Relaxed point defects in Hf2ON2 (P1)

Each is one defect in a periodic cell, named by the atoms that it adds and removes. Nearby atoms may have rearranged, and its site needn't be the most stable one. Unless it was free, the lattice is the bulk crystal's, which may come from another functional.

One interstitial He atom (HeHf32N32O16), relaxed in r2SCAN with the lattice free:
81
Lattice="5.7864 -4.0844 7.1302 5.7971 8.2111 -0.0037 5.7978 20.5548 7.1238" pbc="T T T"
Hf 2.456 4.359 0.593
Hf 5.352 5.437 1.822
O 4.791 7.599 1.808
N 1.917 2.881 2.037
Hf 2.588 7.311 2.136
Hf 5.655 11.457 2.102
Hf 2.882 0.996 2.281
N 3.278 5.321 2.378
Hf 8.698 18.416 3.601
He 4.816 4.036 3.72
N 6.201 6.045 3.663
N 6.184 12.743 3.68
N 5.052 10.173 3.76
Hf 5.337 8.07 3.896
Hf 8.215 12.211 3.86
O 7.46 8.509 3.961
N 8.94 16.366 4.013
O 3.695 2.12 4.092
Hf 8.222 6.384 4.098
Hf 5.33 14.602 4.101
Hf 8.292 3.375 5.344
Hf 5.399 11.592 5.345
N 9.193 13.419 5.345
O 6.043 3.119 5.418
O 8.93 19.569 5.396
O 9.482 7.478 5.555
O 6.587 15.697 5.554
Hf 5.549 5.374 5.683
N 7.412 11.263 5.721
Hf 8.418 9.429 5.761
Hf 5.521 17.647 5.758
Hf 5.817 -0.997 5.88
N 5.092 7.403 5.874
Hf 8.716 15.433 5.871
N 7.708 5.353 5.971
N 10.616 21.778 5.965
Hf 5.785 -4.082 7.129
Hf 8.687 12.341 7.122
N 10.353 24.76 7.249
O 7.933 2.427 7.258
N 7.447 8.324 7.257
N 9.45 10.298 7.346
N 6.56 18.516 7.342
O 10.836 18.854 7.253
Hf 8.574 6.564 7.406
Hf 11.486 22.992 7.404
N 11.837 8.587 7.51
Hf 11.507 10.699 7.475
N 8.946 16.807 7.505
Hf 8.617 18.919 7.476
O 10.667 6.027 7.6
N 10.735 12.764 7.577
O 7.775 14.237 7.593
N 7.841 20.978 7.578
Hf 11.146 16.691 7.717
N 7.822 5.333 8.92
O 7.685 11.724 8.94
N 10.738 21.754 8.919
Hf 8.239 9.548 8.97
N 10.611 15.222 9.152
Hf 8.546 15.596 9.23
O 9.214 7.682 9.299
Hf 11.286 19.649 9.257
O 12.15 24.109 9.255
Hf 11.571 13.34 9.394
N 12.103 11.209 9.456
N 11.988 17.649 9.516
N 9.216 19.422 9.452
Hf 11.607 22.511 10.735
N 9.093 10.161 10.796
N 9.082 16.87 10.809
N 13.745 22.506 10.881
Hf 11.139 16.336 10.987
Hf 14.034 20.406 11.025
O 10.362 12.643 11.093
N 11.839 20.483 11.141
O 12.398 14.521 11.208
N 12.092 17.544 12.47
Hf 14.233 17.693 12.783
N 16.105 23.602 12.851
N 13.782 19.74 12.997
